Relaxed point defects in GaAlP2 (P-4m2)

Each is one defect in a periodic cell, named by the atoms that it adds and removes. Nearby atoms may have rearranged, and its site needn't be the most stable one. Unless it was free, the lattice is the bulk crystal's, which may come from another functional.

One P vacancy (Al12Ga12P23, charge +3), relaxed in r2SCAN:
47
Lattice="-3.8671 -7.7342 -5.4644 3.8671 -7.7342 5.4644 -7.7342 3.8671 5.4644" pbc="T T T"
Al -6.223 -5.801 -2.43
P -1.976 -11.6 -1.401
P -5.783 -7.768 -1.352
P -1.948 -7.778 -1.337
P -5.792 -3.833 -1.336
P -1.945 -3.824 -1.342
Ga -3.888 -11.552 0.003
Ga -3.872 -7.718 0.044
Ga -7.741 -3.889 0.044
Ga -3.865 -3.888 0.043
P -7.72 -1.921 1.337
P -3.878 -9.66 1.374
P -0.018 -9.661 1.401
P -7.721 -5.823 1.359
P -3.844 -5.803 1.377
P -0.002 -5.803 1.379
P -3.872 -1.943 1.364
P -0.014 -1.944 1.394
Al -5.825 -9.667 2.697
Al -1.976 -9.655 2.74
Al -9.647 -5.789 2.691
Al -5.781 -5.787 2.708
Al -5.781 -1.948 2.739
Al -1.97 -1.949 2.731
Al -1.924 -5.798 2.751
Al -9.244 -1.935 3.049
P -5.758 -11.606 4.063
P -5.766 -7.745 4.075
P -1.93 -7.735 4.098
P 1.891 -7.733 4.06
P -5.805 -3.881 4.09
P -1.929 -3.864 4.093
P -5.799 -0.001 4.075
Ga -7.736 3.44 5.141
Ga -7.737 -7.319 5.155
Ga -3.865 -3.867 5.438
Ga -0.016 -7.779 5.468
Ga -3.849 -7.699 5.466
Ga -7.705 -3.849 5.479
Ga -7.699 -0.023 5.478
Ga -3.89 -0.022 5.468
P -3.861 -5.788 6.81
P 0.006 -5.8 6.769
P -3.865 -1.948 6.809
Al -5.778 -5.814 8.151
Al -1.931 -5.826 8.153
Al -5.776 -1.931 8.154

One P vacancy (Al12Ga12P23, charge -3), loosely relaxed in r2SCAN:
47
Lattice="-3.8671 -7.7342 -5.4644 3.8671 -7.7342 5.4644 -7.7342 3.8671 5.4644" pbc="T T T"
Al -2.837 -5.814 -3.311
Al -1.959 -9.73 -2.68
Al -5.434 -5.808 -2.664
P -2.04 -7.66 -1.529
P -2.032 -3.935 -1.522
P -1.792 -11.645 -1.265
P -5.84 -7.765 -1.329
P -5.81 -3.843 -1.337
Ga -0.102 -7.71 -0.083
Ga -0.117 -3.889 -0.079
Ga -3.776 -11.637 0.027
Ga -3.85 -7.76 -0.033
Ga -7.756 -3.802 -0.015
Ga -3.842 -3.824 -0.035
Ga -11.369 -3.696 0.31
P -7.77 -5.788 1.349
P -3.849 -5.785 1.341
P -3.825 -9.672 1.38
P 0.035 -9.581 1.362
P 0.016 -5.804 1.356
P -0.022 -2.029 1.378
P -7.994 -1.916 1.393
P -3.915 -1.933 1.401
Al -5.768 -9.672 2.728
Al -1.871 -9.659 2.746
Al -5.802 -5.8 2.683
Al -1.919 -5.81 2.725
Al -5.954 -1.922 2.675
Al 1.955 -9.615 2.783
Al 1.956 -5.816 2.791
Al -1.939 -1.949 2.752
P -5.772 -11.624 4.035
P -5.762 -7.706 4.031
P -1.872 -7.725 4.124
P -5.833 -3.856 4.054
P -1.906 -3.889 4.122
P -5.849 -0.003 4.065
P 2.089 -7.712 4.208
Ga -3.861 -7.766 5.446
Ga 0.104 -7.72 5.493
Ga -3.883 -3.881 5.455
Ga -3.911 -0.014 5.463
Ga -7.494 -7.922 5.767
P -3.834 -5.813 6.826
P -3.869 -1.949 6.838
P 0.2 -5.817 6.897
Al -1.836 -5.798 8.154

One P vacancy (Al12Ga12P23, charge +1), loosely relaxed in r2SCAN:
47
Lattice="-3.8671 -7.7342 -5.4644 3.8671 -7.7342 5.4644 -7.7342 3.8671 5.4644" pbc="T T T"
Al -1.975 -5.816 -2.769
Al -5.769 -5.811 -2.742
P -5.78 -7.742 -1.389
P -1.968 -7.746 -1.391
P -5.772 -3.879 -1.387
P -1.97 -3.872 -1.394
P -1.926 -11.619 -1.349
Ga -3.872 -7.743 0.01
Ga -11.58 -3.877 0.025
Ga -7.723 -3.896 -0.02
Ga -3.871 -3.874 0.018
P -7.771 -1.947 1.338
P -3.858 -9.672 1.369
P 0.012 -9.66 1.41
P -7.733 -5.816 1.356
P -3.875 -5.815 1.376
P -0.007 -5.804 1.371
P -3.892 -1.935 1.367
P -0.011 -1.943 1.385
Al -5.798 -9.666 2.715
Al -1.938 -9.663 2.747
Al -9.656 -5.815 2.726
Al -5.814 -5.806 2.735
Al -1.942 -5.805 2.734
Al -5.832 -1.944 2.73
Al -1.958 -1.948 2.734
P -5.798 -11.579 4.104
P -5.787 -7.754 4.108
P -1.93 -7.733 4.1
P 1.948 -7.704 4.129
P -5.806 -3.875 4.088
P -1.935 -3.874 4.091
P -5.803 -0.003 4.076
Ga -7.717 -7.667 5.447
Ga -7.741 -3.854 5.43
Ga -7.74 -0.021 5.424
Ga -3.869 0.002 5.443
Ga -3.852 -7.727 5.471
Ga -0.005 -7.739 5.468
Ga -3.867 -3.866 5.455
Ga -0.008 -3.858 5.459
P -3.843 -5.793 6.829
P 0.038 -5.793 6.821
P -3.859 -1.933 6.811
Al -5.758 -5.784 8.213
Al -1.917 -5.797 8.206
Al -5.787 -1.931 8.179

One P vacancy (Al12Ga12P23, charge -1), relaxed in r2SCAN:
47
Lattice="-3.8671 -7.7342 -5.4644 3.8671 -7.7342 5.4644 -7.7342 3.8671 5.4644" pbc="T T T"
Al -1.986 -9.634 -2.759
Al -5.309 -5.787 -2.618
Al -2.428 -5.784 -2.639
P -1.955 -11.624 -1.467
P -1.961 -7.749 -1.354
P -5.778 -7.736 -1.309
P -5.796 -3.851 -1.287
P -1.976 -3.827 -1.323
Ga -3.796 -11.646 0.005
Ga -0.02 -7.845 -0.015
Ga -7.78 -3.827 0.025
Ga -0.031 -3.754 -0.009
Ga -3.849 -7.769 0.051
Ga -3.878 -3.801 0.078
P 0.034 -9.916 1.303
P -0.039 -5.808 1.302
P -0.042 -1.699 1.315
P -3.786 -9.707 1.374
P -7.768 -5.792 1.362
P -3.868 -5.797 1.396
P -8.004 -1.921 1.443
P -3.938 -1.893 1.456
Al -5.741 -9.682 2.666
Al -5.828 -5.81 2.721
Al -1.925 -5.818 2.744
Al -5.964 -1.919 2.749
Al -1.847 -9.716 2.752
Al -1.932 -1.893 2.757
P -5.781 -11.585 4.04
P -5.776 -7.768 4.034
P 1.9 -7.738 4.011
P -1.898 -7.759 4.116
P -5.818 -3.88 4.085
P -1.887 -3.871 4.092
P -5.821 0.028 4.092
Ga -7.753 -11.161 5.343
Ga -7.739 -8.208 5.344
Ga -3.85 -3.875 5.431
Ga -3.878 -7.779 5.46
Ga 0.047 -7.715 5.498
Ga -3.875 0.005 5.457
P -3.787 -5.816 6.807
P -3.861 -1.946 6.807
P 0.276 -5.803 6.898
Al -5.854 -1.949 8.115
Al -5.77 -5.841 8.155
Al -1.798 -5.795 8.16

One P vacancy (Al12Ga12P23, charge -2, atomic moments summing to 0.5 μB), relaxed in r2SCAN:
47
Lattice="-3.8671 -7.7342 -5.4644 3.8671 -7.7342 5.4644 -7.7342 3.8671 5.4644" pbc="T T T"
Al -2.659 -5.776 -2.95
Al -1.965 -9.693 -2.718
Al -5.363 -5.8 -2.621
P -2.009 -7.692 -1.457
P -1.855 -11.637 -1.354
P -2.015 -3.891 -1.435
P -5.811 -7.762 -1.324
P -5.807 -3.84 -1.311
Ga -0.067 -7.76 -0.056
Ga -0.078 -3.837 -0.053
Ga -3.778 -11.647 0.017
Ga -3.853 -7.772 0.006
Ga -7.773 -3.817 0.003
Ga -3.864 -3.813 0.022
P 0.04 -9.705 1.337
P -7.767 -5.797 1.349
P -0.006 -5.804 1.331
P -0.03 -1.901 1.347
P -3.81 -9.694 1.379
P -3.853 -5.794 1.362
P -8.013 -1.915 1.405
P -3.93 -1.91 1.422
Al -5.761 -9.676 2.701
Al -1.861 -9.68 2.747
Al -5.813 -5.803 2.694
Al -1.92 -5.814 2.735
Al 1.922 -5.813 2.728
Al -5.965 -1.922 2.704
Al -1.94 -1.934 2.753
P -5.779 -11.609 4.038
P -5.767 -7.73 4.027
P -1.883 -7.74 4.121
P 2 -7.725 4.11
P -5.828 -3.866 4.064
P -1.893 -3.885 4.11
P -5.838 0.008 4.072
Ga -3.871 -7.764 5.444
Ga -3.867 -3.875 5.441
Ga 0.081 -7.713 5.492
Ga -3.895 -0.013 5.453
Ga -7.637 -11.314 5.575
Ga -7.598 -8.051 5.597
P -3.806 -5.81 6.814
P -3.869 -1.948 6.823
P 0.256 -5.812 6.904
Al -5.769 -5.785 8.199
Al -1.809 -5.798 8.155

One Ga vacancy (Al12Ga11P24, charge -3), relaxed in r2SCAN:
47
Lattice="-3.8671 -7.7342 -5.4644 3.8671 -7.7342 5.4644 -7.7342 3.8671 5.4644" pbc="T T T"
Al -2.021 -9.706 -2.768
Al -5.711 -5.772 -2.785
Al -2.022 -5.755 -2.765
P -1.921 -11.626 -1.373
P -5.801 -7.733 -1.398
P -1.932 -7.73 -1.41
P -5.801 -3.863 -1.355
P -1.902 -3.843 -1.365
Ga -7.811 -3.854 -0.071
Ga -3.861 -7.734 -0.031
Ga -0.027 -7.738 -0.001
Ga -3.844 -3.842 -0.014
Ga -0.019 -11.689 0.076
Ga 0 -3.787 0.077
P 0.009 -13.634 1.315
P 0 -9.676 1.349
P 0.002 -1.843 1.316
P -3.867 -9.659 1.354
P -7.757 -5.793 1.364
P -3.871 -5.797 1.365
P 0.002 -5.801 1.353
P -7.758 -1.934 1.378
P -3.852 -1.921 1.374
Al -1.925 -9.672 2.727
Al -5.823 -5.818 2.728
Al -1.924 -5.811 2.732
Al -1.847 -1.957 2.687
Al -5.804 -1.912 2.719
Al -5.785 -9.753 2.775
Al 1.907 -9.585 2.781
Al 1.911 -5.895 2.786
P -5.898 -11.603 4.149
P -5.83 -7.752 4.092
P -1.949 -7.741 4.103
P -5.811 -3.865 4.084
P -1.952 -3.875 4.106
P -5.81 0.016 4.091
P 2.053 -7.744 4.16
Ga 0.09 -7.737 5.384
Ga -3.892 -7.733 5.469
Ga -3.877 -3.88 5.491
Ga 0.016 -3.894 5.466
Ga -3.865 -0.004 5.458
P 0.018 -5.831 6.829
P -3.873 -5.812 6.862
P -3.872 -1.935 6.851
Al -1.899 -5.719 8.232

One Ga vacancy (Al12Ga11P24, charge -2, atomic moments summing to 0.5 μB), relaxed in r2SCAN:
47
Lattice="-3.8671 -7.7342 -5.4644 3.8671 -7.7342 5.4644 -7.7342 3.8671 5.4644" pbc="T T T"
Al -1.983 -9.693 -2.755
Al -5.795 -5.804 -2.753
Al -1.941 -5.787 -2.74
P -1.933 -11.633 -1.389
P -5.812 -7.742 -1.376
P -1.924 -7.741 -1.389
P -5.793 -3.868 -1.369
P -1.913 -3.839 -1.377
Ga -7.807 -3.869 -0.083
Ga -0.007 -11.669 -0.006
Ga -3.863 -7.736 -0.021
Ga -0.009 -7.737 0.001
Ga -3.849 -3.85 -0.013
Ga 0.004 -3.78 0.029
P 0.002 -5.784 1.348
P 0.004 -13.552 1.4
P -3.867 -9.666 1.35
P 0.013 -9.693 1.355
P -7.751 -5.793 1.361
P -3.869 -5.798 1.359
P -7.734 -1.943 1.358
P -3.858 -1.922 1.363
P -0.004 -1.853 1.367
Al -1.928 -9.677 2.717
Al -5.817 -5.81 2.72
Al -1.926 -5.813 2.726
Al -5.798 -1.916 2.718
Al -1.89 -1.949 2.71
Al -5.783 -9.759 2.766
Al 1.923 -9.578 2.779
Al 1.911 -5.899 2.771
P -5.811 -7.753 4.075
P -1.949 -7.746 4.095
P -5.807 -3.865 4.083
P -1.95 -3.882 4.101
P -5.806 0.019 4.086
P -5.912 -11.594 4.169
P 2.05 -7.733 4.178
Ga 0.074 -7.738 5.381
Ga -3.884 -7.728 5.468
Ga -3.876 -3.877 5.486
Ga 0.011 -3.887 5.461
Ga -3.878 -0.013 5.475
P -0.01 -5.826 6.819
P -3.871 -5.807 6.858
P -3.872 -1.943 6.852
Al -1.916 -5.711 8.237

One Al vacancy (Al11Ga12P24, charge -3), relaxed in r2SCAN:
47
Lattice="-3.8671 -7.7342 -5.4644 3.8671 -7.7342 5.4644 -7.7342 3.8671 5.4644" pbc="T T T"
Al -5.725 -5.798 -2.809
Al -1.93 -9.595 -2.658
P -1.938 -11.602 -1.389
P -5.788 -7.714 -1.369
P -1.932 -7.625 -1.448
P -1.927 -3.971 -1.45
P -5.783 -3.891 -1.381
Ga -3.773 -7.754 -0.052
Ga -3.777 -3.834 -0.062
Ga -3.859 -11.603 0.001
Ga -0.093 -7.772 -0.044
Ga -7.739 -7.709 -0.012
Ga -7.696 -3.776 0.046
Ga -0.097 -3.812 -0.041
Ga -0.031 -15.377 0.062
Ga -0.028 -11.693 0.065
P -3.867 -5.795 1.344
P -0.004 -5.792 1.326
P -3.881 -9.674 1.388
P 0.016 -9.689 1.374
P -7.742 -5.784 1.373
P -3.866 -1.923 1.389
P 0.029 -1.905 1.384
P 0.123 -13.54 1.457
P -7.848 -1.932 1.45
Al -1.914 -9.689 2.733
Al -5.795 -5.804 2.729
Al -1.928 -5.796 2.699
Al 1.901 -5.799 2.721
Al -5.872 -1.921 2.665
Al -1.913 -1.905 2.724
Al -5.811 -9.674 2.763
Al 1.919 -9.735 2.81
P -5.806 -11.604 4.126
P -5.808 -7.731 4.112
P -1.935 -7.723 4.074
P 1.927 -7.728 4.075
P -5.823 -3.855 4.083
P -1.941 -3.861 4.087
P -5.825 -0.001 4.097
Ga -3.852 -7.822 5.517
Ga 0.002 -7.735 5.458
Ga -3.892 -3.885 5.46
P -3.894 -5.814 6.84
P -0.018 -5.802 6.845
P -3.875 -1.929 6.828
Al -1.959 -5.791 8.211

One Al vacancy (Al11Ga12P24, charge -2, atomic moments summing to 0.5 μB), relaxed in r2SCAN:
47
Lattice="-3.8671 -7.7342 -5.4644 3.8671 -7.7342 5.4644 -7.7342 3.8671 5.4644" pbc="T T T"
Al -5.74 -5.801 -2.816
Al -1.931 -9.576 -2.712
P -1.936 -11.577 -1.394
P -5.79 -7.713 -1.371
P -1.935 -7.617 -1.396
P -5.799 -3.891 -1.39
P -1.933 -3.923 -1.365
Ga -0.027 -11.699 0.048
Ga -0.057 -7.751 -0.023
Ga -7.738 -7.711 -0.015
Ga -3.811 -7.739 -0.023
Ga -3.846 -3.86 -0.025
Ga -0.03 -3.851 -0.011
Ga -7.702 -3.767 0.043
Ga -0.014 -15.369 0.053
P -3.879 -9.677 1.38
P -0.002 -9.696 1.35
P -7.737 -5.775 1.361
P -3.883 -5.799 1.37
P 0.007 -5.801 1.36
P -3.858 -1.924 1.377
P 0.013 -1.9 1.365
P 0.117 -13.53 1.466
P -7.851 -1.926 1.463
Al -1.92 -9.684 2.729
Al 1.926 -9.735 2.723
Al -5.813 -5.808 2.746
Al -1.934 -5.796 2.716
Al 1.926 -5.801 2.729
Al -5.866 -1.93 2.658
Al -1.918 -1.912 2.728
Al -5.808 -9.673 2.759
P -5.8 -11.604 4.121
P 1.942 -7.76 4.078
P -5.811 -7.737 4.113
P -1.934 -7.729 4.072
P -5.823 -3.853 4.085
P -1.942 -3.859 4.091
P -5.812 -0.005 4.086
Ga 0.004 -7.74 5.445
Ga -3.851 -7.834 5.504
Ga -3.893 -3.877 5.457
Ga 0.008 -3.869 5.458
P -3.875 -5.824 6.815
P -0.021 -5.807 6.831
P -3.868 -1.927 6.824
Al -1.953 -5.79 8.206

One interstitial P atom (Al12Ga12P25, charge +1), loosely relaxed in r2SCAN:
49
Lattice="-3.8671 -7.7342 -5.4644 3.8671 -7.7342 5.4644 -7.7342 3.8671 5.4644" pbc="T T T"
Al -5.773 -5.924 -2.827
Al -2.005 -9.606 -2.73
Al -2.095 -5.745 -2.665
P -5.398 -4.025 -1.547
P -1.992 -11.546 -1.37
P -5.812 -7.771 -1.374
P -1.977 -7.697 -1.361
P -1.875 -3.811 -1.351
Ga -7.057 -4.463 -0.084
Ga -0.083 -11.524 0.022
Ga -3.893 -7.75 0.019
Ga -0.052 -7.72 0.03
Ga -3.703 -3.886 0.076
P -0.03 -13.531 1.292
P -3.933 -9.663 1.4
P -0.104 -9.628 1.427
P -7.733 -5.963 1.433
P -3.876 -5.821 1.398
P -0.042 -5.78 1.378
P -3.919 -1.933 1.371
P -0.046 -1.921 1.36
P -7.936 -1.701 1.417
Al -5.894 -9.549 2.711
Al 1.869 -5.754 2.749
Al -1.975 -1.963 2.737
Al -5.869 -1.94 2.697
Al -2.063 -9.682 2.848
Al 1.849 -9.606 2.762
Al -5.792 -5.79 2.786
Al -1.954 -5.812 2.768
P -6.03 -11.483 4.081
P 1.814 -7.686 4.112
P -1.979 -3.87 4.109
P -5.868 -3.835 4.095
P -5.833 0.019 4.055
P -5.859 -7.66 4.167
P -2.028 -7.71 4.169
P -4.318 -10.354 4.907
Ga -3.897 -0.072 5.406
Ga -0.087 -7.712 5.494
Ga 3.709 -7.732 5.482
Ga -3.914 -3.784 5.455
Ga -0.048 -3.839 5.476
Ga -7.71 0.01 5.478
Ga -3.939 -7.475 5.551
P -3.949 -1.895 6.829
P -0.029 -5.773 6.852
P -3.913 -5.607 6.924
Al -1.929 -5.746 8.229

One interstitial P atom (Al12Ga12P25, charge -1), loosely relaxed in r2SCAN:
49
Lattice="-3.8671 -7.7342 -5.4644 3.8671 -7.7342 5.4644 -7.7342 3.8671 5.4644" pbc="T T T"
Ga -4.045 -7.71 -5.218
Al -1.934 -9.656 -2.671
Al -1.966 -5.746 -2.687
Al -6.019 -5.685 -2.617
P -1.915 -7.694 -1.364
P -1.943 -11.601 -1.331
P -5.824 -7.668 -1.322
P -1.95 -3.842 -1.292
P -5.857 -3.779 -1.231
Ga -3.893 -11.601 0.043
Ga 0.008 -11.624 0.028
Ga -3.842 -7.663 -0.003
Ga 0.002 -7.723 0.042
Ga -7.703 -7.686 0.094
Ga -0.017 -3.857 0.064
Ga -3.888 -3.818 0.06
Ga -7.682 -3.714 0.31
P -3.862 -9.59 1.32
P -0.011 -9.676 1.392
P -3.869 -5.76 1.4
P 0.001 -5.795 1.421
P -3.862 -1.898 1.42
P -0.142 -13.447 1.547
P -7.724 -5.763 1.462
P -0.039 -1.962 1.483
P -7.667 -1.748 1.571
Al -1.973 -9.67 2.73
Al -5.76 -9.735 2.753
Al -5.78 -5.759 2.802
Al -1.946 -5.78 2.767
Al 1.948 -5.795 2.775
Al -1.968 -1.904 2.825
Al -5.742 -1.872 2.866
P -4.988 -11.952 3.16
P 1.989 -7.782 4.066
P -5.817 -7.727 4.064
P -1.954 -7.748 4.069
P -1.967 -3.856 4.149
P -5.791 -3.838 4.151
P -5.779 0.012 4.219
P -5.897 -10.965 4.845
Ga 0.037 -7.824 5.347
Ga -3.905 -7.763 5.413
Ga -3.871 -3.855 5.54
P 0.024 -5.943 6.672
P -3.946 -5.867 6.763
P -3.854 -1.925 6.894
Al -1.98 -6.135 7.952
Al -5.797 -5.845 8.199

One interstitial P atom (Al12Ga12P25, charge -3), loosely relaxed in r2SCAN:
49
Lattice="-3.8671 -7.7342 -5.4644 3.8671 -7.7342 5.4644 -7.7342 3.8671 5.4644" pbc="T T T"
Ga -3.887 -7.756 -5.358
P -3.952 -7.727 -2.996
Al -2.191 -5.977 -2.868
Al -2.239 -9.479 -2.803
Al -5.585 -5.927 -2.782
P -1.999 -11.442 -1.458
P -1.983 -4.024 -1.52
P -5.751 -3.933 -1.394
P -1.789 -7.712 -1.196
P -5.988 -7.731 -1.143
Ga -3.823 -11.611 0.043
Ga -3.868 -7.72 0.011
Ga -7.692 -3.903 -0.009
Ga -3.802 -3.855 -0.033
Ga 0.085 -7.727 0.129
Ga -7.856 -7.717 0.195
P -0.036 -13.152 1.006
P -0.067 -2.34 1.05
P -3.857 -9.678 1.421
P 0.06 -9.622 1.421
P 0.036 -5.849 1.446
P -3.856 -5.747 1.382
P -7.779 -1.978 1.385
P -3.799 -1.957 1.388
P -7.861 -5.739 1.475
Al -5.811 -5.728 2.696
Al -5.767 -1.976 2.697
Al -1.745 -1.809 2.699
Al -5.795 -9.67 2.791
Al -1.898 -9.697 2.755
Al -1.925 -5.767 2.765
Al 1.926 -5.772 2.848
P -5.747 -7.647 4.024
P -5.804 -11.618 4.137
P 1.937 -7.759 4.137
P -1.929 -7.738 4.123
P -5.761 -3.857 4.138
P -1.882 -3.805 4.104
P -5.779 -0.084 4.071
Ga -7.752 -7.417 5.256
Ga -7.79 -0.322 5.266
Ga -3.873 -7.757 5.497
Ga 0.017 -7.75 5.512
Ga -3.812 -3.839 5.484
P -3.822 -5.801 6.857
P 0.073 -5.822 6.884
P -3.9 -1.96 6.947
Al -5.758 -5.844 8.243
Al -1.881 -5.828 8.24

One interstitial P atom (Al12Ga12P25, charge +2, atomic moments summing to 0.5 μB), loosely relaxed in r2SCAN:
49
Lattice="-3.8671 -7.7342 -5.4644 3.8671 -7.7342 5.4644 -7.7342 3.8671 5.4644" pbc="T T T"
P -3.459 -7.73 -3.056
Al -5.867 -5.76 -2.674
P -1.951 -11.623 -1.338
P -5.823 -7.723 -1.336
P -1.964 -7.711 -1.316
P -5.804 -3.835 -1.343
P -1.952 -3.811 -1.345
Ga -3.889 -11.583 0.03
Ga -7.748 -7.729 0.036
Ga -7.736 -3.841 0.021
Ga -3.885 -3.846 0.026
Ga -3.931 -7.714 0.109
P -0.02 -13.47 1.392
P -3.876 -9.667 1.395
P -0.023 -9.657 1.379
P -7.709 -5.778 1.365
P -3.867 -5.759 1.394
P -0.023 -5.779 1.377
P -0.023 -1.975 1.396
P -7.708 -1.903 1.355
P -3.869 -1.917 1.37
Al -5.814 -9.646 2.727
Al -9.561 -5.888 2.749
Al -5.791 -5.774 2.744
Al -5.787 -1.916 2.734
Al -9.564 -1.808 2.741
Al -1.954 -9.646 2.76
Al -1.948 -5.784 2.758
Al -1.999 -1.947 2.786
P -5.766 -11.585 4.073
P -5.777 -7.717 4.081
P -1.932 -7.715 4.103
P 1.861 -7.72 4.071
P -1.935 -3.864 4.121
P -5.785 -3.845 4.095
P -5.776 0.016 4.086
Ga -7.707 -7.61 5.377
Ga -7.708 -0.094 5.372
Ga -3.857 -7.699 5.463
Ga -0.029 -7.716 5.495
Ga -7.627 -3.852 5.52
Ga -3.864 -3.851 5.483
P -3.868 -5.782 6.834
P -0.004 -5.784 6.837
P -3.877 -1.925 6.845
Al -5.792 -5.782 8.178
Al -1.936 -5.793 8.184
Al -5.8 -1.922 8.186
Ga -3.884 -3.847 10.722

One interstitial Ga atom (Al12Ga13P24, charge +3), relaxed in r2SCAN:
49
Lattice="-3.8671 -7.7342 -5.4644 3.8671 -7.7342 5.4644 -7.7342 3.8671 5.4644" pbc="T T T"
Ga -3.868 -7.731 -2.723
Al -5.904 -5.708 -2.736
P -1.944 -11.639 -1.358
P -5.808 -7.736 -1.379
P -1.924 -7.737 -1.369
P -5.804 -3.844 -1.353
P -1.95 -3.832 -1.351
Ga -7.735 -3.853 -0.004
Ga -3.885 -3.867 0.008
Ga -3.874 -7.738 0.158
P -7.693 -5.793 1.348
P -7.708 -1.927 1.344
P -3.89 -1.929 1.34
P -0.004 -13.537 1.376
P -3.865 -9.705 1.386
P -0.01 -9.677 1.389
P -3.859 -5.771 1.388
P -0.002 -5.798 1.381
P 0.009 -1.929 1.377
Al -5.802 -9.669 2.731
Al -9.567 -5.886 2.734
Al -5.788 -5.814 2.748
Al -1.934 -5.811 2.749
Al -2.028 -2.027 2.728
Al -5.799 -1.941 2.723
Al -9.57 -1.847 2.728
Al -1.943 -9.656 2.752
P -5.77 -11.605 4.074
P -5.78 -7.75 4.094
P -1.935 -7.732 4.092
P 1.899 -7.738 4.071
P -5.791 -3.869 4.077
P -1.937 -3.891 4.11
P -5.794 0.012 4.07
Ga -0.016 -7.734 5.45
Ga -7.717 -7.62 5.376
Ga -7.726 -0.111 5.381
Ga -3.85 -7.72 5.463
Ga -7.6 -3.874 5.548
Ga -3.87 -3.887 5.46
Ga -0.014 -3.87 5.465
Ga -3.985 -0.016 5.551
P -3.87 -5.804 6.823
P -0.027 -5.806 6.8
P -3.854 -1.958 6.824
Al -5.78 -5.795 8.18
Al -1.944 -5.789 8.169
Al -5.781 -1.945 8.184
Ga -3.869 -3.863 10.772

One interstitial Ga atom (Al12Ga13P24, charge +1), relaxed in r2SCAN:
49
Lattice="-3.8671 -7.7342 -5.4644 3.8671 -7.7342 5.4644 -7.7342 3.8671 5.4644" pbc="T T T"
Al -5.789 -5.824 -2.762
Al -1.929 -9.751 -2.642
Al -1.933 -5.694 -2.645
P -5.647 -3.849 -1.483
P -5.786 -7.718 -1.366
P -1.953 -11.66 -1.333
P -1.942 -7.724 -1.335
P -1.914 -3.778 -1.341
Ga -7.504 -3.841 -0.141
Ga -3.87 -7.718 0.032
Ga -3.829 -3.836 0.025
P 0.006 -13.523 1.34
P 0.003 -9.65 1.318
P -7.715 -5.794 1.349
P -0.021 -5.773 1.342
Ga -9.642 -3.857 1.267
P -7.721 -1.886 1.35
P -3.873 -9.665 1.367
P -3.868 -5.771 1.363
P -3.864 -1.908 1.367
P -0.006 -1.938 1.367
Al -5.803 -9.632 2.717
Al -1.915 -9.619 2.68
Al -5.788 -5.771 2.734
Al -1.937 -5.775 2.726
Al -5.788 -1.912 2.732
Al -1.938 -1.917 2.745
P 1.804 -7.719 3.999
P -5.782 -11.58 4.072
P -5.81 -7.71 4.082
P -1.95 -7.717 4.074
P -1.938 -3.852 4.092
P -5.799 -3.84 4.082
P -5.796 0.016 4.09
Ga 3.678 -7.731 5.328
Ga -7.731 -7.716 5.446
Ga -3.874 -7.689 5.442
Ga -3.857 -0.001 5.445
Ga -0.052 -7.721 5.465
Ga -0.031 -3.866 5.481
Ga -7.713 -3.84 5.457
Ga -3.87 -3.844 5.455
Ga -7.708 0.015 5.46
P -3.862 -5.772 6.824
P -0.002 -5.798 6.832
P -3.871 -1.918 6.826
Al -5.814 -5.788 8.142
Al -5.823 -1.909 8.146
Al -1.929 -5.801 8.187

One interstitial Ga atom (Al12Ga13P24, charge +2, atomic moments summing to 0.6 μB), relaxed in r2SCAN:
49
Lattice="-3.8671 -7.7342 -5.4644 3.8671 -7.7342 5.4644 -7.7342 3.8671 5.4644" pbc="T T T"
Al -5.793 -5.83 -2.757
Al -1.924 -9.78 -2.614
Al -1.922 -5.667 -2.62
P -5.65 -3.846 -1.483
P -5.803 -7.713 -1.361
P -1.934 -7.723 -1.369
P -1.948 -11.678 -1.316
P -1.912 -3.761 -1.328
Ga -7.508 -3.846 -0.155
Ga -3.888 -7.716 0.012
Ga -3.833 -3.839 0.033
P 0.031 -13.537 1.35
P -0.001 -9.65 1.32
P -0.025 -5.777 1.344
Ga -9.645 -3.86 1.264
P -7.738 -1.915 1.347
P -3.869 -9.657 1.355
P -7.74 -5.778 1.35
P -3.868 -5.779 1.355
P -3.867 -1.905 1.365
P 0.017 -1.911 1.374
Al -5.799 -9.618 2.711
Al -1.921 -9.611 2.678
Al -5.785 -5.76 2.732
Al -1.944 -5.779 2.729
Al -5.785 -1.931 2.74
Al -1.948 -1.905 2.754
P 1.802 -7.719 4.006
P -5.789 -11.58 4.08
P -5.81 -7.703 4.071
P -1.954 -7.72 4.08
P -5.784 -3.846 4.088
P -1.929 -3.849 4.081
P -5.801 0.007 4.083
Ga 3.673 -7.726 5.318
Ga -7.71 -7.714 5.443
Ga -3.884 -7.688 5.43
Ga -7.696 -3.84 5.447
Ga -3.877 -0.008 5.442
Ga -0.061 -7.716 5.472
Ga -0.037 -3.861 5.482
Ga -3.852 -3.843 5.454
Ga -7.696 0.013 5.461
P -3.857 -5.777 6.821
P 0.002 -5.791 6.834
P -3.869 -1.919 6.828
Al -5.809 -5.782 8.134
Al -5.821 -1.914 8.141
Al -1.929 -5.814 8.187
